Relaxed structures from a DFT study of acetylacetone (enol) adsorbed on α-cristobalite SiO2(101) with 2.4 OSiMe3 and 2.4 OH per nm²

They can include metastable forms and reference structures, such as a clean host or a free molecule. Learned potentials proposed many of the starting structures, and made any amorphous part.

A slab (C17H56O66Si36), relaxed in r2SCAN+rVV10 with the first 40 atoms held:
175
Lattice="12.8567 0 0 -2.0524 12.6918 0 0 0 33" pbc="T T F"
H 7.08 2.814 5
H 3.353 5.987 5
H -0.375 9.16 5
H 8.755 12.333 5
H 1.73 0.184 5.474
H 10.859 3.357 5.474
H 7.132 6.53 5.474
H 3.405 9.703 5.474
O 5.86 1.102 6.332
O 2.133 4.275 6.332
O 11.262 7.448 6.332
O 7.535 10.621 6.332
Si 6.589 2.542 6.355
Si 2.862 5.715 6.355
Si -0.866 8.888 6.355
Si 8.264 12.061 6.355
Si 2.254 0.294 6.843
O 9.267 0.518 6.773
Si 11.383 3.467 6.843
O 5.539 3.691 6.773
Si 7.656 6.64 6.843
O 1.812 6.864 6.773
Si 3.929 9.813 6.843
O 10.941 10.037 6.773
O 0 2.816 6.898
O 9.129 5.989 6.898
O 5.402 9.162 6.898
O 1.675 12.335 6.898
Si 5.232 0.017 7.345
O 2.383 1.84 7.29
Si 1.505 3.19 7.345
O 11.512 5.013 7.29
Si 10.634 6.363 7.345
O 7.785 8.186 7.29
Si 6.907 9.536 7.345
O 4.058 11.358 7.29
O 7.806 2.577 7.414
O 4.078 5.75 7.414
O 0.351 8.923 7.414
O 9.48 12.096 7.414
Si 9.103 1.724 7.831
Si 5.375 4.89 7.848
Si 1.65 8.067 7.845
O 10.412 2.67 7.866
O 6.682 5.841 7.866
O 2.956 9.017 7.865
Si 10.775 11.236 7.851
O -0.773 12.186 7.866
O 5.292 0.637 8.834
O 1.554 3.808 8.841
O 10.684 6.991 8.835
O 6.921 10.137 8.856
O 8.865 1.137 9.307
O 5.166 4.289 9.333
O 1.45 7.484 9.335
O 10.548 10.652 9.339
O 0.44 1.899 10.235
O 9.515 5.098 10.194
O 2.084 11.425 10.215
Si 4.811 0.202 10.309
Si 1.091 3.375 10.325
Si 10.201 6.56 10.312
O 5.821 8.25 10.283
Si 6.471 9.728 10.359
O 11.056 0.586 10.664
Si 9.569 1.196 10.751
O 3.698 1.252 10.824
O 7.32 3.743 10.78
Si 5.816 4.332 10.812
O 3.588 6.944 10.812
Si 2.094 7.544 10.816
O -0.154 10.117 10.755
Si -1.658 10.694 10.819
O -0.018 4.412 10.875
O 9.11 7.612 10.861
O 5.387 10.78 10.938
O 6.048 0.244 11.341
Si 12.523 0.91 11.261
O 9.674 2.712 11.317
Si 8.826 4.087 11.257
O 11.449 6.567 11.336
Si 5.089 7.258 11.334
Si 1.336 10.457 11.281
O 2.334 3.418 11.355
O 5.89 5.846 11.378
O 2.132 9.056 11.396
O 7.733 9.771 11.368
O -1.58 12.21 11.39
O 8.672 0.31 11.739
Si 3.584 2.51 11.834
O 4.921 3.419 11.797
Si -0.137 5.705 11.84
O 1.191 6.625 11.784
O 10.317 9.782 11.814
Si 8.978 8.874 11.87
Si 5.282 12.103 11.86
O 12.452 1.557 12.745
H 12.09 2.444 12.84
O 8.884 4.719 12.753
O 5.146 7.995 12.758
O 1.334 11.142 12.755
H 1.029 12.054 12.827
H 8.393 5.533 12.904
O 3.343 1.919 13.31
H 7.503 2.292 13.444
O -0.328 5.211 13.36
O 8.766 8.323 13.361
O 5.144 11.806 13.44
H 4.714 7.686 13.584
H 0.014 8.195 13.689
H 11.13 8.023 13.892
H 2.387 8.918 13.939
H 5.925 1.788 14.033
H 7.989 12.2 14.131
H 6.585 6.24 14.204
H 9.885 1.243 14.332
C 6.984 1.836 14.289
H 6.111 9.596 14.289
H 3.642 10.084 14.283
H 3.597 4.793 14.417
C -0.766 7.846 14.373
H 0.785 3.271 14.558
Si 7.687 0.15 14.661
C 9.555 0.28 14.731
Si -0.452 6.057 14.792
Si 8.062 8.148 14.849
C 2.878 9.453 14.751
Si 3.089 2.412 14.879
H 5.044 3.914 14.908
H 0.785 1.563 14.982
H 8.074 5.649 14.968
C 7.324 6.441 14.984
H 7.105 2.511 15.142
C 3.976 4.033 15.104
H 1.986 6.292 15.102
C 6.795 9.466 15.125
C 1.262 2.522 15.19
H 10.131 5.171 15.198
O 4.154 7.5 15.187
H -0.714 8.473 15.265
H 2.16 10.097 15.253
H 7.298 10.415 15.314
H 3.491 0.1 15.649
C 11.077 5.165 15.74
C 1.148 6.003 15.738
C 3.528 8.488 15.673
H 9.931 0.197 15.754
H 11.383 4.12 15.848
H 6.81 6.359 15.946
C 3.785 1.095 15.994
H 4.872 1.13 16.039
H 6.213 9.219 16.017
H 3.857 4.42 16.119
H 9.846 9.341 16.077
H 1.069 2.779 16.236
H 1.37 5.025 16.161
H 10.09 7.597 16.219
C 9.337 8.38 16.188
H 3.904 11.884 16.162
C 4.951 12.171 16.262
H 4.61 6.782 16.452
H 1.1 6.723 16.561
H 5.507 11.298 16.604
H 10.914 5.566 16.742
H 7.066 0.244 17.041
H 3.404 1.22 17.011
C 3.455 8.666 17.083
H 8.821 8.388 17.153
O 4.684 6.707 17.47
H 2.929 9.517 17.489
C 4.043 7.759 17.931
C 4.013 7.863 19.411
H 3.484 8.754 19.738
H 3.53 6.977 19.829
H 5.034 7.881 19.797

A slab (C17H56O66Si36), relaxed in r2SCAN+rVV10 with the first 40 atoms held:
175
Lattice="12.8567 0 0 -2.0524 12.6918 0 0 0 33" pbc="T T F"
H 7.08 2.814 5
H 3.353 5.987 5
H -0.375 9.16 5
H 8.755 12.333 5
H 1.73 0.184 5.474
H 10.859 3.357 5.474
H 7.132 6.53 5.474
H 3.405 9.703 5.474
O 5.86 1.102 6.332
O 2.133 4.275 6.332
O 11.262 7.448 6.332
O 7.535 10.621 6.332
Si 6.589 2.542 6.355
Si 2.862 5.715 6.355
Si -0.866 8.888 6.355
Si 8.264 12.061 6.355
Si 2.254 0.294 6.843
O 9.267 0.518 6.773
Si 11.383 3.467 6.843
O 5.539 3.691 6.773
Si 7.656 6.64 6.843
O 1.812 6.864 6.773
Si 3.929 9.813 6.843
O 10.941 10.037 6.773
O 0 2.816 6.898
O 9.129 5.989 6.898
O 5.402 9.162 6.898
O 1.675 12.335 6.898
Si 5.232 0.017 7.345
O 2.383 1.84 7.29
Si 1.505 3.19 7.345
O 11.512 5.013 7.29
Si 10.634 6.363 7.345
O 7.785 8.186 7.29
Si 6.907 9.536 7.345
O 4.058 11.358 7.29
O 7.806 2.577 7.414
O 4.078 5.75 7.414
O 0.351 8.923 7.414
O 9.48 12.096 7.414
Si 9.103 1.724 7.831
Si 5.375 4.89 7.848
Si 1.65 8.067 7.845
O 10.412 2.67 7.866
O 6.682 5.842 7.866
O 2.956 9.017 7.865
Si 10.775 11.236 7.851
O -0.773 12.186 7.866
O 5.292 0.637 8.834
O 1.554 3.808 8.841
O 10.685 6.991 8.834
O 6.921 10.138 8.856
O 8.866 1.137 9.307
O 5.166 4.29 9.332
O 1.451 7.484 9.335
O 10.549 10.652 9.339
O 0.441 1.899 10.236
O 9.515 5.098 10.194
O 2.085 11.425 10.216
Si 4.811 0.202 10.309
Si 1.092 3.376 10.325
Si 10.202 6.56 10.312
O 5.822 8.25 10.283
Si 6.471 9.728 10.359
O 11.057 0.586 10.664
Si 9.57 1.196 10.751
O 3.699 1.252 10.826
O 7.321 3.743 10.779
Si 5.817 4.333 10.811
O 3.589 6.944 10.812
Si 2.094 7.544 10.816
O -0.153 10.117 10.755
Si -1.657 10.694 10.819
O -0.017 4.412 10.876
O 9.11 7.612 10.861
O 5.387 10.78 10.938
O 6.048 0.245 11.34
Si 12.524 0.91 11.261
O 9.675 2.712 11.317
Si 8.827 4.087 11.256
O 11.45 6.568 11.336
Si 5.089 7.258 11.334
Si 1.337 10.456 11.281
O 2.335 3.418 11.355
O 5.891 5.846 11.378
O 2.133 9.056 11.396
O 7.733 9.771 11.368
O -1.578 12.21 11.389
O 8.673 0.31 11.739
Si 3.585 2.511 11.834
O 4.922 3.419 11.796
Si -0.136 5.706 11.84
O 1.192 6.625 11.785
O 10.317 9.782 11.814
Si 8.979 8.874 11.87
Si 5.282 12.103 11.86
O 12.453 1.556 12.747
H 12.09 2.442 12.842
O 8.885 4.719 12.752
O 5.147 7.994 12.758
O 1.334 11.141 12.756
H 1.028 12.052 12.828
H 8.395 5.534 12.903
O 3.345 1.921 13.311
H 7.5 2.293 13.438
O -0.328 5.213 13.36
O 8.767 8.323 13.36
O 5.144 11.807 13.44
H 4.715 7.686 13.584
H 0.011 8.199 13.683
H 11.127 8.024 13.89
H 2.383 8.914 13.948
H 5.922 1.79 14.03
H 7.988 12.206 14.13
H 6.586 6.242 14.208
H 9.882 1.248 14.337
C 6.981 1.838 14.285
H 6.111 9.596 14.29
H 3.634 10.087 14.284
H 3.597 4.806 14.396
C -0.768 7.85 14.369
H 0.787 3.281 14.553
Si 7.685 0.153 14.66
C 9.553 0.284 14.732
Si -0.45 6.063 14.791
Si 8.063 8.15 14.849
C 2.875 9.453 14.757
Si 3.092 2.427 14.876
H 5.046 3.93 14.889
H 0.79 1.574 14.983
H 8.079 5.652 14.964
C 7.327 6.442 14.985
H 7.103 2.514 15.136
C 3.978 4.05 15.088
H 1.987 6.303 15.095
C 6.797 9.467 15.125
C 1.266 2.535 15.188
H 10.135 5.174 15.203
O 4.159 7.505 15.191
H -0.716 8.48 15.259
H 2.156 10.095 15.262
H 7.3 10.417 15.311
H 3.503 0.122 15.663
C 11.082 5.17 15.744
C 1.151 6.014 15.734
C 3.534 8.493 15.678
H 9.927 0.198 15.755
H 11.39 4.125 15.852
H 6.819 6.358 15.949
C 3.792 1.121 16.003
H 6.217 9.222 16.019
H 4.878 1.16 16.051
H 3.863 4.444 16.1
H 9.847 9.344 16.076
H 1.072 2.795 16.232
H 1.376 5.038 16.16
H 10.092 7.6 16.218
C 9.339 8.384 16.187
H 3.896 11.897 16.16
C 4.946 12.174 16.26
H 4.632 6.796 16.454
H 1.104 6.737 16.554
H 5.495 11.296 16.598
H 10.92 5.574 16.745
H 7.068 0.244 17.042
H 3.406 1.25 17.017
C 3.475 8.678 17.087
H 8.823 8.392 17.153
O 4.718 6.727 17.472
H 2.95 9.53 17.495
C 4.078 7.779 17.934
C 4.067 7.894 19.414
H 3.53 8.779 19.742
H 3.605 7.003 19.846
H 5.094 7.931 19.784

A slab (C17H56O66Si36), relaxed in r2SCAN+rVV10 with the first 40 atoms held:
175
Lattice="12.8567 0 0 -2.0524 12.6918 0 0 0 33" pbc="T T F"
H 7.08 2.814 5
H 3.353 5.987 5
H -0.375 9.16 5
H 8.755 12.333 5
H 1.73 0.184 5.474
H 10.859 3.357 5.474
H 7.132 6.53 5.474
H 3.405 9.703 5.474
O 5.86 1.102 6.332
O 2.133 4.275 6.332
O 11.262 7.448 6.332
O 7.535 10.621 6.332
Si 6.589 2.542 6.355
Si 2.862 5.715 6.355
Si -0.866 8.888 6.355
Si 8.264 12.061 6.355
Si 2.254 0.294 6.843
O 9.267 0.518 6.773
Si 11.383 3.467 6.843
O 5.539 3.691 6.773
Si 7.656 6.64 6.843
O 1.812 6.864 6.773
Si 3.929 9.813 6.843
O 10.941 10.037 6.773
O 0 2.816 6.898
O 9.129 5.989 6.898
O 5.402 9.162 6.898
O 1.675 12.335 6.898
Si 5.232 0.017 7.345
O 2.383 1.84 7.29
Si 1.505 3.19 7.345
O 11.512 5.013 7.29
Si 10.634 6.363 7.345
O 7.785 8.186 7.29
Si 6.907 9.536 7.345
O 4.058 11.358 7.29
O 7.806 2.577 7.414
O 4.078 5.75 7.414
O 0.351 8.923 7.414
O 9.48 12.096 7.414
Si 9.103 1.723 7.834
Si 5.376 4.891 7.848
Si 1.648 8.067 7.841
O 10.411 2.671 7.866
O 6.681 5.844 7.866
O 2.956 9.016 7.865
Si 10.778 11.235 7.854
O -0.774 12.19 7.865
O 5.268 0.639 8.835
O 1.543 3.811 8.843
O 10.672 6.999 8.831
O 6.917 10.152 8.847
O 8.877 1.128 9.309
O 5.18 4.296 9.335
O 1.433 7.481 9.326
O 10.595 10.635 9.344
O 9.648 5.046 10.224
O 2.189 11.369 10.243
Si 4.875 0.163 10.325
O 0.545 1.855 10.256
Si 1.162 3.345 10.344
Si 10.282 6.532 10.326
O 5.933 8.196 10.28
Si 6.538 9.694 10.35
O 11.123 0.603 10.6
O 3.66 6.945 10.644
Si 9.618 1.157 10.738
O 7.391 3.777 10.705
Si 5.871 4.307 10.796
Si 2.152 7.5 10.77
O -0.08 10.121 10.772
Si -1.598 10.667 10.821
O 3.757 1.15 10.941
O 0.048 4.328 10.982
O 9.18 7.531 10.951
O 5.428 10.673 11.007
O 6.177 0.225 11.273
Si 12.572 0.889 11.257
O 9.68 2.656 11.347
O 2.457 3.397 11.304
Si 8.884 4.059 11.258
O 11.59 6.57 11.267
Si 5.121 7.213 11.279
O 7.838 9.759 11.298
Si 1.422 10.407 11.302
O 5.902 5.806 11.414
O 2.201 8.994 11.396
O -1.557 12.177 11.405
O 8.788 0.194 11.718
O 5.035 3.332 11.768
O 1.326 6.534 11.754
O 10.398 9.725 11.809
Si 3.665 2.477 11.864
Si -0.047 5.689 11.856
Si 9.038 8.851 11.884
Si 5.358 12.053 11.858
O 12.468 1.523 12.746
H 12.096 2.404 12.846
O 8.906 4.675 12.757
O 5.046 7.826 12.781
O 1.466 11.041 12.796
H 8.415 5.487 12.921
H 4.685 8.711 12.889
H 1.2 11.959 12.915
O 3.402 2.002 13.377
O -0.282 5.327 13.403
O 8.731 8.393 13.384
O 5.16 11.763 13.424
H 7.671 2.202 13.494
H -0.081 8.404 13.495
H 11.074 8.048 13.806
H 6.004 1.826 13.935
H 3.687 5.037 14.001
H -1.219 10.829 14.072
H -0.8 12.537 14.129
H 9.942 0.485 14.209
C -0.785 8.01 14.236
C 7.037 1.794 14.286
H 6.77 6.15 14.29
H 6.408 9.948 14.289
H 0.87 3.526 14.436
H 5.147 4.184 14.505
Si 7.564 0.063 14.729
H 2.143 6.851 14.741
C -1.32 11.737 14.666
H 10.492 12.035 14.744
C 4.102 4.373 14.763
Si -0.272 6.305 14.759
Si 3.192 2.748 14.862
Si 8.055 8.173 14.883
H 8.323 5.666 15.016
C 9.398 0.074 15.063
H 7.127 2.467 15.143
C 7.517 6.398 15.052
H -0.76 8.685 15.094
C 6.555 9.25 15.113
H 0.896 1.922 15.179
C 1.371 2.906 15.18
H 5.652 8.642 15.196
H 0.951 10.362 15.324
H 7.751 11.775 15.275
C 1.434 6.472 15.481
H 10.42 5.431 15.568
H 4.085 4.911 15.713
H 9.617 0.709 15.927
H 1.83 5.545 15.891
H 3.482 11.97 15.879
C 11.433 5.489 15.967
H 7.02 6.28 16.02
H 9.677 9.649 16.037
H 6.657 9.833 16.029
C -0.718 11.582 16.028
H 3.565 0.642 16.107
C 4.536 12.059 16.149
C 3.916 1.674 16.19
H 5.004 1.664 16.179
H 1.198 3.344 16.167
H 11.766 4.467 16.166
H 10.171 7.96 16.191
C 9.311 8.628 16.178
C 0.48 10.817 16.184
H 1.384 7.203 16.294
H 4.897 11.065 16.415
H 2.667 9.439 16.814
H 11.398 6.02 16.921
H 6.655 0 17.038
O -1.266 12.141 17.01
H 3.592 2.043 17.167
H 8.84 8.584 17.163
C 1.025 10.66 17.437
C 2.239 9.852 17.724
H -0.346 11.721 18.11
H 2.982 10.473 18.227
H 1.981 9.041 18.409
O 0.476 11.221 18.49

A slab (C17H56O66Si36), relaxed in r2SCAN+rVV10 with the first 40 atoms held:
175
Lattice="12.8567 0 0 -2.0524 12.6918 0 0 0 33" pbc="T T F"
H 7.08 2.814 5
H 3.353 5.987 5
H -0.375 9.16 5
H 8.755 12.333 5
H 1.73 0.184 5.474
H 10.859 3.357 5.474
H 7.132 6.53 5.474
H 3.405 9.703 5.474
O 5.86 1.102 6.332
O 2.133 4.275 6.332
O 11.262 7.448 6.332
O 7.535 10.621 6.332
Si 6.589 2.542 6.355
Si 2.862 5.715 6.355
Si -0.866 8.888 6.355
Si 8.264 12.061 6.355
Si 2.254 0.294 6.843
O 9.267 0.518 6.773
Si 11.383 3.467 6.843
O 5.539 3.691 6.773
Si 7.656 6.64 6.843
O 1.812 6.864 6.773
Si 3.929 9.813 6.843
O 10.941 10.037 6.773
O 0 2.816 6.898
O 9.129 5.989 6.898
O 5.402 9.162 6.898
O 1.675 12.335 6.898
Si 5.232 0.017 7.345
O 2.383 1.84 7.29
Si 1.505 3.19 7.345
O 11.512 5.013 7.29
Si 10.634 6.363 7.345
O 7.785 8.186 7.29
Si 6.907 9.536 7.345
O 4.058 11.358 7.29
O 7.806 2.577 7.414
O 4.078 5.75 7.414
O 0.351 8.923 7.414
O 9.48 12.096 7.414
Si 9.103 1.723 7.833
Si 5.376 4.892 7.846
Si 1.648 8.067 7.839
O 10.411 2.671 7.867
O 6.681 5.845 7.866
O 2.958 9.013 7.866
Si 10.78 11.234 7.856
O -0.776 12.193 7.865
O 5.267 0.639 8.834
O 1.536 3.806 8.845
O 10.672 7.002 8.83
O 6.93 10.158 8.844
O 8.869 1.128 9.308
O 5.18 4.301 9.335
O 1.421 7.471 9.318
O 10.617 10.627 9.348
O 9.573 5.091 10.219
O 5.83 8.252 10.249
O 2.085 11.433 10.226
Si 4.805 0.212 10.323
O 0.46 1.91 10.287
Si 1.111 3.388 10.346
Si 10.228 6.568 10.318
Si 6.477 9.731 10.335
O 11.074 0.585 10.654
O 3.61 6.91 10.684
Si 9.581 1.176 10.75
O 7.356 3.769 10.759
Si 5.849 4.342 10.805
Si 2.122 7.528 10.768
Si -1.618 10.682 10.844
O 3.721 1.276 10.862
O 0.002 4.414 10.927
O 9.125 7.598 10.893
O -0.114 10.098 10.892
O 5.376 10.752 10.93
O 6.087 0.264 11.303
Si 12.532 0.902 11.28
O 9.681 2.689 11.323
O 2.376 3.453 11.344
Si 8.86 4.078 11.264
O 11.5 6.609 11.307
Si 5.081 7.237 11.265
O 2.224 9.038 11.336
O 7.736 9.772 11.342
Si 1.413 10.448 11.329
O 5.92 5.861 11.376
O -1.575 12.203 11.391
O 8.701 0.269 11.74
O 4.967 3.434 11.796
Si -0.105 5.741 11.846
O 1.243 6.628 11.773
O 10.313 9.784 11.826
Si 5.286 12.093 11.838
Si 3.616 2.542 11.856
Si 8.972 8.88 11.873
O 1.562 11.22 12.722
O 12.432 1.508 12.786
O 8.917 4.688 12.767
O 5.028 7.852 12.769
H 12.068 2.392 12.892
H 8.42 5.493 12.938
H 4.628 8.72 12.88
O 3.381 2.059 13.368
O -0.319 5.336 13.389
O 8.693 8.367 13.367
O 5.115 11.721 13.394
H -0.176 8.439 13.55
H 7.619 2.161 13.583
H 1.314 10.916 13.621
H 10.992 8.014 13.84
H 5.935 1.772 13.94
H -1.566 10.964 14.002
H -0.58 12.415 13.969
H 3.761 5.051 14.144
H 6.721 6.089 14.205
H 9.848 0.416 14.285
C 6.952 1.728 14.333
C -0.868 8 14.275
H 6.342 9.908 14.267
H 0.882 3.597 14.435
C -1.139 11.754 14.632
H 5.175 4.133 14.658
H 2.098 6.862 14.684
Si 5.409 12.673 14.734
Si -0.303 6.296 14.753
Si 7.98 8.12 14.841
Si 3.173 2.739 14.866
C 4.127 4.34 14.889
H 8.241 5.612 15.004
C 7.435 6.346 14.994
C 9.288 0.002 15.127
H 0.857 1.963 15.088
C 6.489 9.205 15.085
H -1.96 12.295 15.099
H 7.006 2.37 15.217
C 1.349 2.934 15.164
H -0.873 8.645 15.156
H 5.585 8.6 15.167
O 0.902 10.697 15.246
C 1.413 6.48 15.445
H 7.643 11.708 15.351
H 10.408 5.386 15.573
C -0.231 11.114 15.625
H 1.827 5.553 15.838
H 3.346 11.868 15.794
H 4.089 4.832 15.863
H 6.892 6.242 15.939
H 3.469 0.566 16.015
H 9.471 0.647 15.992
C 11.424 5.451 15.966
H 9.613 9.549 16.029
H 6.595 9.78 16.006
H 11.771 4.431 16.149
C 4.392 11.927 16.102
C 3.829 1.585 16.169
H 4.917 1.553 16.19
H 1.159 3.333 16.164
H 10.06 7.852 16.209
C 9.217 8.54 16.172
H 1.389 7.21 16.26
H 4.727 10.916 16.333
H 1.438 10.05 16.537
H 11.39 5.971 16.927
C -0.648 10.931 16.972
H 4.44 12.519 17.019
H 8.716 8.513 17.144
H 3.484 1.914 17.153
H -1.611 11.298 17.292
O 1.329 9.786 17.515
C 0.151 10.255 17.864
C -0.228 9.98 19.273
H -0.218 8.902 19.449
H -1.212 10.377 19.505
H 0.513 10.419 19.944

A slab (C17H56O66Si36), relaxed in r2SCAN+rVV10 with the first 40 atoms held:
175
Lattice="12.8567 0 0 -2.0524 12.6918 0 0 0 33" pbc="T T F"
H 7.08 2.814 5
H 3.353 5.987 5
H -0.375 9.16 5
H 8.755 12.333 5
H 1.73 0.184 5.474
H 10.859 3.357 5.474
H 7.132 6.53 5.474
H 3.405 9.703 5.474
O 5.86 1.102 6.332
O 2.133 4.275 6.332
O 11.262 7.448 6.332
O 7.535 10.621 6.332
Si 6.589 2.542 6.355
Si 2.862 5.715 6.355
Si -0.866 8.888 6.355
Si 8.264 12.061 6.355
Si 2.254 0.294 6.843
O 9.267 0.518 6.773
Si 11.383 3.467 6.843
O 5.539 3.691 6.773
Si 7.656 6.64 6.843
O 1.812 6.864 6.773
Si 3.929 9.813 6.843
O 10.941 10.037 6.773
O 0 2.816 6.898
O 9.129 5.989 6.898
O 5.402 9.162 6.898
O 1.675 12.335 6.898
Si 5.232 0.017 7.345
O 2.383 1.84 7.29
Si 1.505 3.19 7.345
O 11.512 5.013 7.29
Si 10.634 6.363 7.345
O 7.785 8.186 7.29
Si 6.907 9.536 7.345
O 4.058 11.358 7.29
O 7.806 2.577 7.414
O 4.078 5.75 7.414
O 0.351 8.923 7.414
O 9.48 12.096 7.414
Si 9.105 1.723 7.831
Si 5.376 4.891 7.848
Si 1.648 8.069 7.839
O 10.411 2.672 7.867
O 6.681 5.844 7.866
O 2.957 9.015 7.865
Si 10.777 11.234 7.856
O -0.773 12.188 7.865
O 5.276 0.624 8.843
O 1.532 3.817 8.842
O 10.667 7.003 8.828
O 6.949 10.141 8.848
O 8.881 1.118 9.303
O 5.178 4.291 9.333
O 1.422 7.489 9.324
O 10.58 10.647 9.35
O 0.44 1.895 10.216
O 9.539 5.108 10.218
O 2.079 11.407 10.236
Si 4.804 0.184 10.322
Si 1.091 3.373 10.333
Si 10.217 6.576 10.317
O 5.845 8.243 10.272
Si 6.495 9.722 10.341
O 11.066 0.571 10.699
O 3.611 6.938 10.688
Si 9.579 1.186 10.75
O 7.343 3.755 10.777
Si 5.833 4.324 10.81
Si 2.114 7.527 10.78
O -0.143 10.095 10.822
Si -1.645 10.687 10.842
O 3.698 1.224 10.867
O -0.014 4.385 10.946
O 9.128 7.618 10.889
O 5.39 10.768 10.889
O 6.053 0.227 11.344
Si 12.546 0.91 11.262
O 9.69 2.704 11.297
O 2.355 3.409 11.337
Si 8.849 4.084 11.265
O 11.497 6.596 11.294
Si 5.083 7.234 11.284
Si 1.363 10.425 11.314
O 5.892 5.839 11.385
O 2.182 9.031 11.382
O 7.731 9.772 11.373
O -1.556 12.211 11.394
O 8.664 0.312 11.739
Si 3.596 2.506 11.848
O 4.946 3.396 11.783
O 1.245 6.592 11.755
O 10.304 9.797 11.835
Si 5.291 12.078 11.832
Si -0.116 5.727 11.85
Si 8.973 8.877 11.9
O 12.524 1.584 12.737
H 12.12 2.452 12.835
O 8.924 4.664 12.775
O 5.035 7.823 12.793
O 1.422 11.074 12.801
H 4.68 8.704 12.941
H 1.063 11.958 12.926
H 8.45 5.474 12.985
O 3.361 1.973 13.348
H 8.151 12.122 13.303
O -0.332 5.361 13.4
O 8.71 8.33 13.381
O 5.161 11.639 13.374
H -0.063 8.448 13.481
H 7.508 1.989 13.671
H 11.102 8.136 13.874
H 5.821 1.609 13.989
H 9.702 1.772 14.034
H 9.709 12.216 14.14
H 3.832 4.936 14.184
H 6.809 6.007 14.293
C -0.738 8.072 14.256
H 6.358 9.82 14.344
C 8.657 11.952 14.255
C 6.828 1.556 14.407
H 0.873 3.583 14.406
H 8.593 10.895 14.508
H 2.19 6.792 14.571
H 5.203 3.96 14.707
Si -0.235 6.35 14.749
Si 5.207 12.486 14.8
Si 3.137 2.642 14.863
C 4.159 4.199 14.922
Si 8.046 8.073 14.886
C 10.117 1.582 15.026
H 0.809 1.935 15.031
H 11.151 1.931 15.031
H 8.367 5.563 15.04
C 1.318 2.897 15.127
C 7.548 6.284 15.052
H -0.657 8.755 15.106
C 6.518 9.1 15.144
H 5.638 8.457 15.204
H 6.866 2.188 15.298
C 10.084 0.096 15.37
C 1.517 6.459 15.365
H 3.045 11.546 15.481
O 6.656 12.355 15.557
H 10.489 5.489 15.659
H 9.558 2.156 15.766
H 1.895 5.519 15.76
H 4.119 4.677 15.904
C 4.038 11.604 15.93
H 3.238 0.446 15.998
C 11.52 5.546 16.013
H 7.045 6.178 16.018
H 1.129 3.281 16.133
H 9.616 9.562 16.102
H 6.607 9.653 16.081
H 4.392 10.582 16.081
H 4.773 1.298 16.189
C 3.694 1.427 16.153
H 11.859 4.525 16.2
H 1.566 7.202 16.166
H 10.173 7.885 16.184
C 9.292 8.522 16.192
H 11.859 0.202 16.644
C 8.782 12.541 16.655
H 3.949 12.079 16.908
H 11.526 6.081 16.965
H 3.369 1.783 17.135
H 6.634 11.62 17.134
H 8.809 8.42 17.169
C 8.371 11.908 17.764
O 7.127 11.393 17.947
H 10.23 12.093 18.808
C 9.237 11.675 18.953
H 9.326 10.602 19.142
H 8.785 12.121 19.842
